Relaxed surfaces of Fe9Zr2Hf (P3m1)

Miller indices refer to the conventional cell with roughly a = 4.9 Å, c = 8.0 Å. A slab's termination, or an adsorbate's site, needn't be the most stable one. Unless it was free, the lattice is the bulk crystal's, which may come from another functional.

A (10-10) slab (27 Fe, 3 Hf and 6 Zr atoms, net moment 60.8 μB), relaxed in r2SCAN with the first 12 atoms held:
36
Lattice="4.9396 0 0 0 8.0502 0 0 0 26.4316" pbc="T T F"
Hf 2.47 4.526 11.796
Fe 0 6.066 11.778
Zr 2.47 7.631 11.796
Fe 1.24 1.996 12.507
Fe 3.7 1.996 12.507
Fe 0 0.016 13.222
Fe 0 4.051 13.222
Fe 1.251 6.066 13.945
Fe 3.689 6.066 13.945
Fe 2.47 0.457 14.648
Zr 2.47 3.411 14.648
Fe 0 1.996 14.654
Hf 0 4.501 7.528
Fe 2.47 6.05 7.506
Zr 0 7.616 7.588
Fe 1.199 2.003 8.262
Fe 3.741 2.003 8.262
Fe 2.47 0.022 8.943
Fe 2.47 4.036 8.9
Fe 1.209 6.054 9.654
Fe 3.731 6.054 9.654
Fe 0 0.447 10.384
Fe 2.47 1.995 10.373
Zr 0 3.422 10.371
Zr 0 7.615 16.021
Hf 0 4.509 16.111
Fe 2.47 6.029 16.081
Fe 1.23 2.002 16.783
Fe 3.709 2.002 16.783
Fe 2.47 8.035 17.482
Fe 2.47 4.03 17.594
Fe 1.19 6.09 18.241
Fe 3.749 6.09 18.241
Fe 0 0.519 18.586
Zr 0 3.358 18.943
Fe 2.47 1.84 18.966

A (11-22) slab (45 Fe, 5 Hf and 10 Zr atoms, net moment 101.4 μB), relaxed in r2SCAN with the first 22 atoms held:
60
Lattice="8.5557 0 0 0 9.4448 0 0 0 24.8089" pbc="T T F"
Fe 5.722 3.878 10.994
Fe 7.124 8.562 10.97
Zr 2.852 0.324 11.71
Zr 1.426 5.212 11.812
Fe 0 0.869 12.045
Fe 7.833 3.241 12.032
Fe 4.278 5.583 12.04
Fe 0.716 7.914 12.027
Fe 4.994 7.919 12.019
Fe 3.556 3.224 12.06
Hf 5.704 1.274 12.293
Fe 7.13 5.96 12.271
Fe 1.444 2.587 13.099
Fe 2.846 7.271 13.075
Zr 7.13 8.477 13.815
Zr 5.704 3.92 13.917
Fe 3.556 1.949 14.138
Fe 0 4.292 14.145
Fe 0.716 6.627 14.124
Fe 4.994 6.622 14.132
Fe 4.278 9.022 14.15
Fe 7.833 1.932 14.165
Zr 2.789 3.023 7.517
Zr 1.466 7.725 7.692
Fe 0.665 1.078 7.847
Fe 5.012 1.168 7.823
Fe 8.525 3.484 7.846
Fe 4.358 8.137 7.802
Fe 7.777 5.891 7.874
Fe 3.591 5.855 7.961
Hf 5.707 3.905 8.102
Fe 7.285 8.493 8.437
Fe 2.855 0.419 8.79
Fe 1.441 5.167 8.858
Zr 7.119 1.647 9.624
Zr 5.708 6.49 9.767
Fe 4.278 2.17 9.899
Fe 3.547 4.53 9.916
Fe 7.818 4.509 9.942
Fe 0.744 9.219 9.898
Fe 4.991 9.194 9.882
Fe 0.02 6.853 9.956
Hf 1.428 2.575 10.183
Fe 2.837 7.244 10.202
Fe 2.858 4.667 14.336
Hf 1.426 9.419 14.393
Fe 5.72 1.271 15.199
Fe 7.116 6.001 15.188
Zr 2.804 7.151 15.947
Zr 1.449 2.633 15.988
Fe 3.556 0.576 16.229
Fe 4.312 3.034 16.234
Fe 7.132 3.347 16.163
Fe 0.695 5.293 16.244
Fe 4.987 5.35 16.231
Fe 8.525 7.779 16.224
Fe 7.845 0.676 16.252
Hf 5.744 8.114 16.488
Fe 2.867 4.694 17.167
Fe 1.419 9.424 17.185

A (11-20) slab (45 Fe, 5 Hf and 10 Zr atoms, net moment 100.2 μB), relaxed in r2SCAN with the first 24 atoms held:
60
Lattice="8.0502 0 0 0 8.5557 0 0 0 26.1302" pbc="T T F"
Fe 6.066 0.722 11.189
Fe 1.996 3.562 11.21
Fe 6.066 5 11.221
Fe 1.996 7.84 11.2
Fe 0.016 0 12.44
Fe 4.051 0 12.44
Fe 1.996 1.431 12.44
Hf 4.526 2.852 12.44
Zr 7.631 2.852 12.44
Fe 0.457 5.704 12.44
Zr 3.411 5.704 12.44
Fe 6.066 7.111 12.44
Fe 6.066 0.722 13.691
Fe 1.996 3.562 13.67
Fe 6.066 5 13.658
Fe 1.996 7.84 13.679
Fe 0.457 1.426 14.909
Zr 3.411 1.426 14.909
Fe 6.066 2.833 14.909
Fe 0.016 4.278 14.909
Fe 4.051 4.278 14.909
Fe 1.996 5.709 14.909
Hf 4.526 7.13 14.909
Zr 7.631 7.13 14.909
Zr 3.284 5.739 7.482
Fe 6.119 7.032 7.542
Fe 4.11 0.001 7.562
Fe 2.055 1.409 7.618
Hf 4.529 2.829 7.575
Zr 7.721 2.894 7.59
Fe 0.048 8.532 7.557
Fe 0.396 5.76 7.883
Fe 6.092 0.739 8.71
Fe 2.014 3.6 8.665
Fe 6.051 4.975 8.651
Fe 2.008 7.798 8.715
Fe 6.064 2.832 9.946
Fe 4.048 4.273 9.93
Hf 4.522 7.115 9.946
Fe 0.458 1.445 9.998
Zr 3.415 1.424 9.986
Fe 0.015 4.271 9.979
Fe 2.001 5.704 9.981
Zr 7.618 7.16 10.034
Fe 6.017 0.72 16.139
Fe 2 7.855 16.145
Fe 2.017 3.567 16.189
Fe 6.061 4.989 16.187
Fe 0.505 5.694 17.193
Zr 7.611 2.818 17.283
Fe 8.034 8.545 17.331
Fe 1.999 1.437 17.43
Hf 4.485 2.818 17.43
Zr 3.502 5.745 17.407
Fe 6.09 7.11 17.361
Fe 4.016 8.547 17.433
Fe 1.818 3.895 18.519
Fe 6.372 4.97 18.511
Fe 1.839 7.635 18.518
Fe 6.049 0.74 18.555

A (10-13) slab (45 Fe, 5 Hf and 10 Zr atoms, net moment 99.8 μB), relaxed in r2SCAN with the first 19 atoms held:
60
Lattice="4.9396 0 0 2.4698 15.1494 0 0 0 26.1768" pbc="T T F"
Zr 2.47 0.605 11.134
Fe 3.7 13.192 11.07
Fe 6.179 13.192 11.07
Fe 4.94 4.447 11.857
Fe 2.47 7.91 12.046
Fe 4.94 11.373 12.211
Hf 2.47 15.138 12.836
Fe 1.251 2.611 13.009
Fe 3.689 2.611 13.009
Zr 2.47 5.263 13.193
Fe 4.94 6.937 13.178
Fe 4.94 13.678 13.191
Fe 3.71 9.568 13.343
Fe 6.17 9.568 13.343
Zr 2.47 12.13 13.407
Fe 2.47 0.823 14.13
Fe 4.94 4.286 14.32
Fe 2.47 7.749 14.484
Hf 4.94 11.515 15.109
Fe 2.47 15.032 7.598
Fe 2.47 3.509 7.721
Hf 4.94 7.304 8.322
Fe 2.47 5.75 8.613
Fe 3.708 9.838 8.57
Fe 6.172 9.838 8.57
Zr 2.47 12.446 8.656
Fe 1.261 1.653 8.793
Fe 3.679 1.653 8.793
Zr 4.94 4.254 8.879
Fe 4.94 14.205 8.853
Fe 2.47 8.052 9.583
Fe 4.94 11.572 9.719
Fe 2.47 14.99 9.925
Hf 2.47 3.616 10.567
Fe 1.215 6.24 10.702
Fe 3.725 6.24 10.702
Fe 4.94 2.163 10.899
Zr 4.94 8.897 10.935
Fe 2.47 10.565 10.92
Fe 3.691 14.129 15.258
Fe 6.188 14.129 15.258
Zr 4.94 1.681 15.422
Fe 2.47 3.321 15.425
Fe 2.47 10.06 15.478
Fe 1.249 5.919 15.654
Fe 3.69 5.919 15.654
Zr 4.94 8.489 15.661
Fe 2.47 12.379 16.467
Fe 2.47 0.645 16.593
Fe 4.94 4.109 16.786
Hf 2.47 7.901 17.396
Fe 2.47 14.85 17.375
Fe 3.737 10.514 17.501
Fe 6.142 10.514 17.501
Fe 4.94 6.45 17.732
Zr 4.94 13.278 17.693
Fe 1.251 2.257 17.841
Fe 3.689 2.257 17.841
Zr 2.47 4.774 17.965
Fe 4.94 8.698 18.556

A (11-22) slab (45 Fe, 5 Hf and 10 Zr atoms, net moment 100.9 μB), relaxed in r2SCAN with the first 18 atoms held:
60
Lattice="8.5557 0 0 0 9.4448 0 0 0 25.549" pbc="T T F"
Hf 5.704 1.274 10.928
Fe 7.13 5.96 10.906
Fe 1.444 2.587 11.734
Fe 2.846 7.271 11.71
Zr 7.13 8.477 12.45
Zr 5.704 3.92 12.552
Fe 3.556 1.949 12.773
Fe 7.833 1.932 12.8
Fe 0 4.292 12.78
Fe 0.716 6.627 12.759
Fe 4.994 6.622 12.767
Fe 4.278 9.022 12.785
Fe 2.852 4.668 13.011
Hf 1.426 9.427 13.033
Fe 5.722 1.295 13.839
Fe 7.124 5.979 13.815
Zr 2.852 7.185 14.555
Zr 1.426 2.629 14.657
Fe 2.87 0.287 7.645
Zr 7.057 1.718 8.237
Zr 5.757 6.474 8.4
Fe 0.114 6.84 8.534
Fe 4.223 2.142 8.576
Fe 3.5 4.628 8.568
Fe 4.961 9.224 8.606
Fe 0.735 9.27 8.586
Fe 7.856 4.565 8.677
Hf 1.459 2.561 8.815
Fe 2.944 7.347 9.083
Fe 5.708 3.866 9.585
Fe 7.141 8.555 9.562
Zr 2.849 0.362 10.409
Zr 1.437 5.198 10.485
Fe 7.823 3.24 10.642
Fe 0.711 7.903 10.647
Fe 8.553 0.882 10.652
Fe 3.547 3.221 10.676
Fe 4.287 5.578 10.658
Fe 5.023 7.918 10.655
Fe 3.568 0.64 14.915
Fe 7.837 0.67 14.903
Fe 4.293 3.022 14.891
Fe 0.696 5.324 14.914
Fe 4.996 5.342 14.877
Fe 0.001 7.706 14.911
Fe 7.141 3.375 14.995
Hf 5.716 8.122 15.141
Fe 2.826 4.718 15.961
Fe 1.452 9.426 15.966
Zr 5.749 1.384 16.693
Zr 7.062 5.775 16.686
Fe 2.84 2.145 16.898
Fe 0.111 1.687 17.036
Fe 0.783 3.999 16.973
Fe 4.844 4.012 17.042
Fe 4.27 6.494 16.958
Fe 7.83 8.714 16.96
Fe 3.589 8.841 17.002
Hf 1.449 6.83 17.214
Fe 5.721 8.133 17.927

A (01-13) slab (45 Fe, 5 Hf and 10 Zr atoms, net moment 101.4 μB), relaxed in r2SCAN with the first 23 atoms held:
60
Lattice="4.9396 0 0 -2.4698 15.1494 0 0 0 25.8382" pbc="T T F"
Fe 0 9.247 11.089
Fe 2.47 5.776 11.29
Fe 0 2.273 11.519
Zr 0 13.718 12.046
Fe -1.251 11.083 12.24
Fe 1.251 11.083 12.24
Fe 0 0.009 12.435
Hf 2.47 8.445 12.403
Zr 0 6.644 12.59
Fe 1.23 4.078 12.651
Fe 3.71 4.078 12.651
Fe 2.47 1.451 12.819
Fe 2.47 12.871 13.362
Fe 0 9.4 13.563
Fe 2.47 5.897 13.792
Zr 0 2.193 14.32
Fe -1.219 14.707 14.513
Fe 1.219 14.707 14.513
Fe 2.47 3.632 14.708
Hf 0 12.069 14.676
Fe -1.24 7.702 14.924
Fe 1.24 7.702 14.924
Zr 2.47 10.268 14.863
Zr 0 6.638 7.583
Fe 1.252 3.816 7.79
Fe 3.687 3.816 7.79
Hf 2.47 1.21 7.93
Fe 2.47 8.179 7.87
Fe -1.255 11.873 8.096
Fe 1.255 11.873 8.096
Zr 2.47 14.373 8.101
Fe 0 9.301 8.588
Fe 2.47 5.676 8.782
Fe 0 2.095 8.951
Fe 0 13.781 9.123
Zr 2.47 10.126 9.849
Fe 1.232 7.468 9.958
Fe 3.708 7.468 9.958
Hf 0 4.819 10.11
Fe 0 11.562 10.133
Fe 1.236 0.42 10.34
Fe 3.704 0.42 10.34
Zr 2.47 3.003 10.336
Fe 2.47 12.998 10.619
Fe 0 5.079 15.082
Fe 2.47 1.346 15.658
Fe 2.47 13.019 15.894
Fe 0 9.541 16.072
Zr 2.47 5.785 16.618
Fe 1.209 3.198 16.748
Fe 3.731 3.198 16.748
Hf 0 0.626 16.97
Fe 0 7.273 17.027
Fe 2.47 8.735 17.066
Zr 0 13.922 17.095
Fe -1.256 11.269 17.22
Fe 1.256 11.269 17.22
Fe 0 5.018 17.776
Fe 2.47 1.52 18.051
Fe 2.47 13.17 18.262

A (0001) slab (18 Fe, 2 Hf and 4 Zr atoms, net moment 39.7 μB), relaxed in r2SCAN with the first 8 atoms held:
24
Lattice="4.9396 0 0 -2.4698 4.2778 0 0 0 29.562" pbc="T T F"
Zr 2.47 1.426 13.135
Fe 0 0 13.571
Fe 0 2.852 14.012
Fe 1.24 0.716 15.55
Fe 3.7 0.716 15.55
Fe 2.47 2.846 15.55
Zr 0 2.852 16.965
Fe 0 0 17.605
Fe 1.246 0.719 7.543
Fe 3.693 0.719 7.543
Fe 2.47 2.839 7.543
Zr 0 2.852 8.904
Fe 0 0 9.521
Hf 2.47 1.426 10.052
Fe 0 1.443 11.562
Fe -1.22 3.556 11.562
Fe 1.22 3.556 11.562
Hf 2.47 1.426 18.076
Fe 0 1.429 19.623
Fe -1.232 3.563 19.623
Fe 1.232 3.563 19.623
Zr 2.47 1.426 21.167
Fe 0 0 21.725
Fe 0 2.852 21.695

A (01-12) slab (36 Fe, 4 Hf and 8 Zr atoms, net moment 80.4 μB), relaxed in r2SCAN with the first 19 atoms held:
48
Lattice="4.9396 0 0 0 11.7475 0 0 0 26.2888" pbc="T T F"
Fe 1.251 10.914 10.947
Fe 3.689 10.914 10.947
Zr 0 1.789 11.267
Fe 2.47 5.526 11.466
Fe 2.47 3.127 11.927
Fe 0 9.007 11.92
Fe 2.47 0.704 12.394
Fe 0 4.467 12.582
Fe 1.24 7.077 12.926
Fe 3.7 7.077 12.926
Zr 2.47 9.607 13.363
Hf 0 11.41 13.528
Fe 1.219 2.282 13.879
Fe 3.721 2.282 13.879
Zr 2.47 4.905 14.198
Fe 0 8.641 14.397
Fe 2.47 0.375 14.851
Fe 0 6.242 14.858
Fe 0 3.819 15.325
Zr 2.47 2.828 7.759
Hf 0 5.055 7.76
Fe 1.221 7.753 8.104
Fe 3.719 7.753 8.104
Zr 2.47 10.616 8.412
Fe 0 2.458 8.462
Fe 2.47 5.825 8.904
Fe 0 0.171 9.009
Fe 0 9.373 9.443
Fe 2.47 1.311 9.856
Fe 1.232 3.964 9.991
Fe 3.707 3.964 9.991
Zr 0 6.48 10.432
Hf 2.47 8.312 10.566
Fe 2.47 7.583 15.501
Fe 1.23 10.173 15.858
Fe 3.71 10.173 15.858
Zr 0 1.047 16.195
Hf 2.47 2.859 16.595
Fe 1.257 5.412 16.769
Fe 3.683 5.412 16.769
Zr 0 7.971 17.15
Fe 2.47 0.009 17.303
Fe 0 3.476 17.827
Fe 2.47 9.34 17.828
Fe 2.47 6.982 18.125
Fe 0 10.815 18.097
Fe 1.169 1.422 18.696
Fe 3.77 1.422 18.696

A (20-21) slab (45 Fe, 5 Hf and 10 Zr atoms, net moment 102.3 μB), relaxed in r2SCAN with the first 20 atoms held:
60
Lattice="4.9396 0 0 2.4698 16.6589 0 0 0 24.8771" pbc="T T F"
Fe 4.94 15.576 10.598
Fe 2.47 5.135 10.756
Zr 2.47 10.711 10.781
Fe 3.689 13.457 10.783
Fe 6.191 13.457 10.783
Zr 4.94 6.642 11.175
Fe 2.47 2.816 11.634
Fe 2.47 15.636 12.09
Hf 4.94 11.422 12.445
Fe 2.47 0.463 12.49
Fe 3.71 8.794 12.482
Fe 6.17 8.794 12.482
Fe 2.47 6.697 12.666
Zr 4.94 1.832 12.848
Fe 1.219 4.578 12.85
Fe 3.721 4.578 12.85
Fe 2.47 12.915 12.823
Zr 4.94 14.423 13.243
Fe 2.47 10.597 13.702
Fe 4.94 6.758 14.157
Fe 4.94 3.934 7.586
Fe 4.94 1.604 8.336
Hf 2.47 12.494 8.323
Fe 2.47 0.099 8.362
Fe 3.677 9.907 8.406
Fe 6.202 9.907 8.406
Fe 4.94 7.776 8.502
Zr 2.47 3.004 8.658
Fe 4.94 14.087 8.652
Fe 1.215 5.681 8.789
Fe 3.725 5.681 8.789
Zr 2.47 15.514 9.195
Fe 4.94 11.735 9.496
Fe 2.47 7.838 9.978
Fe 1.229 1.051 10.406
Fe 3.711 1.051 10.406
Hf 4.94 3.654 10.39
Fe 4.94 9.334 10.401
Hf 2.47 2.503 14.535
Fe 3.721 16.569 14.548
Fe 6.158 16.569 14.548
Fe 2.47 8.255 14.571
Fe 2.47 14.479 14.696
Fe 4.94 4.016 14.901
Zr 4.94 9.656 14.916
Fe 3.715 12.356 14.92
Fe 6.164 12.356 14.92
Zr 2.47 5.53 15.323
Fe 4.94 1.64 15.814
Fe 4.94 14.537 16.02
Fe 1.216 7.744 16.551
Fe 3.724 7.744 16.551
Hf 2.47 10.365 16.569
Fe 2.47 15.949 16.59
Fe 4.94 5.623 16.747
Fe 1.251 3.388 16.922
Fe 3.689 3.388 16.922
Fe 4.94 11.89 16.904
Zr 2.47 0.603 16.998
Zr 2.47 13.418 17.227

A (01-11) slab (27 Fe, 3 Hf and 6 Zr atoms, net moment 61.2 μB), relaxed in r2SCAN with the first 12 atoms held:
36
Lattice="4.9396 0 0 -2.4698 9.1162 0 0 0 25.6828" pbc="T T F"
Fe 0 3.08 11.278
Fe 1.219 0.594 11.802
Fe 3.721 0.594 11.802
Fe 0 7.592 12.11
Fe -1.24 5.441 12.442
Fe 1.24 5.441 12.442
Zr 2.47 2.975 12.948
Fe 0 1.585 13.666
Zr 2.47 7.696 13.669
Fe 0 4.029 14.003
Fe 0 6.449 14.338
Hf 2.47 0.234 14.405
Fe 2.47 1.002 7.953
Fe -1.252 7.787 8.068
Fe 1.252 7.787 8.068
Fe 2.47 5.626 8.286
Fe 1.254 3.396 8.662
Fe 3.686 3.396 8.662
Zr 0 0.995 9.244
Zr 0 5.661 9.763
Fe 0 8.665 9.913
Fe 2.47 2.039 10.266
Fe 2.47 4.473 10.537
Hf 2.47 7.331 10.623
Fe 2.47 5.088 15.008
Fe 1.249 2.605 15.583
Fe 3.691 2.605 15.583
Fe 0 0.49 15.888
Fe -1.241 7.442 16.234
Fe 1.241 7.442 16.234
Zr 0 4.99 16.682
Zr 2.47 0.593 17.427
Fe 2.47 3.588 17.408
Fe 2.47 5.998 17.772
Hf 0 2.264 18.068
Fe 2.47 8.581 18.064

A (10-13) slab (45 Fe, 5 Hf and 10 Zr atoms, net moment 99.5 μB), relaxed in r2SCAN with the first 19 atoms held:
60
Lattice="4.9396 0 0 2.4698 15.1494 0 0 0 26.2014" pbc="T T F"
Fe 2.47 0.823 11.693
Fe 4.94 4.286 11.882
Fe 2.47 7.749 12.046
Hf 4.94 11.515 12.671
Fe 3.689 14.137 12.844
Fe 6.191 14.137 12.844
Zr 4.94 1.639 13.028
Fe 2.47 3.313 13.013
Fe 2.47 10.054 13.027
Fe 1.24 5.945 13.179
Fe 3.7 5.945 13.179
Zr 4.94 8.506 13.242
Fe 2.47 12.348 13.966
Fe 2.47 0.662 14.155
Fe 4.94 4.126 14.32
Hf 2.47 7.891 14.945
Fe 3.721 10.513 15.117
Fe 6.158 10.513 15.117
Fe 2.47 14.838 15.287
Fe 2.47 14.983 7.597
Hf 2.47 3.688 8.161
Fe 1.238 6.246 8.417
Fe 3.701 6.246 8.417
Fe 4.94 2.111 8.451
Zr 4.94 8.905 8.498
Zr 2.47 0.614 8.728
Fe 3.666 13.129 8.653
Fe 6.213 13.129 8.653
Fe 2.47 10.533 8.846
Fe 4.94 4.439 9.411
Fe 2.47 7.96 9.564
Fe 4.94 11.343 9.751
Hf 0 -0.001 10.422
Fe 1.254 2.617 10.535
Fe 3.686 2.617 10.535
Fe 4.94 6.952 10.741
Fe 4.94 13.665 10.713
Zr 2.47 5.275 10.771
Fe 3.716 9.558 10.921
Fe 6.163 9.558 10.921
Zr 2.47 12.155 11.046
Fe 4.94 6.412 15.297
Zr 4.94 13.182 15.285
Fe 1.222 2.297 15.496
Fe 3.718 2.297 15.496
Zr 2.47 4.878 15.518
Fe 4.94 8.72 16.234
Fe 2.47 12.201 16.438
Fe 2.47 0.487 16.632
Hf 4.94 4.281 17.249
Fe 4.94 11.144 17.284
Fe 1.25 6.91 17.37
Fe 3.689 6.91 17.37
Zr 2.47 9.631 17.533
Fe 2.47 2.842 17.583
Fe 3.685 13.791 17.693
Fe 6.194 13.791 17.693
Zr 4.94 1.161 17.81
Fe 2.47 5.083 18.423
Fe 4.94 8.807 18.584

A (02-21) slab (45 Fe, 5 Hf and 10 Zr atoms, net moment 103.2 μB), relaxed in r2SCAN with the first 20 atoms held:
60
Lattice="4.9396 0 0 -2.4698 16.6589 0 0 0 24.8296" pbc="T T F"
Hf 2.47 13.985 10.659
Fe 2.47 1.114 11.128
Zr 0 4.761 11.634
Zr 2.47 9.205 11.929
Fe 2.47 3.395 12.003
Fe -1.24 11.722 11.995
Fe 1.24 11.722 11.995
Fe 0 13.892 12.159
Fe 0 7.688 12.313
Fe -1.251 16.025 12.34
Fe 1.251 16.025 12.34
Fe 0 1.907 12.393
Hf 2.47 6.205 12.726
Fe 0 9.993 13.195
Zr 2.47 13.64 13.702
Zr 2.47 1.425 13.996
Fe 1.24 3.942 14.062
Fe 3.7 3.942 14.062
Fe 0 12.274 14.07
Fe 0 6.112 14.226
Zr 2.47 3.52 7.515
Fe 0 2.218 7.881
Zr 0 8.079 7.883
Fe -1.215 10.586 7.929
Fe 1.215 10.586 7.929
Fe 2.47 12.855 8.078
Fe 2.47 6.475 8.163
Fe -1.242 15.064 8.244
Fe 1.242 15.064 8.244
Fe 2.47 0.861 8.6
Hf 0 5.038 8.609
Fe 2.47 8.848 9.057
Zr 0 12.584 9.45
Zr 0 0.344 9.935
Fe 1.231 2.837 9.921
Fe 3.709 2.837 9.921
Fe 2.47 11.179 9.927
Fe 2.47 4.989 10.059
Fe 0 15.46 10.247
Fe 1.211 7.13 10.261
Fe 3.728 7.13 10.261
Fe 0 9.699 10.348
Fe 1.248 8.239 14.409
Fe 3.691 8.239 14.409
Fe 2.47 10.785 14.396
Fe 2.47 16.551 14.42
Hf 0 15.078 14.94
Fe 0 2.239 15.281
Zr 2.47 5.864 15.752
Zr 0 10.302 15.994
Fe -1.286 12.795 16.066
Fe 1.286 12.795 16.066
Fe 2.47 2.977 16.232
Fe 0 4.491 16.211
Fe 2.47 8.767 16.423
Fe 2.47 14.997 16.357
Fe 1.26 0.565 16.453
Fe 3.679 0.565 16.453
Hf 0 7.336 16.766
Fe 2.47 11.029 17.199
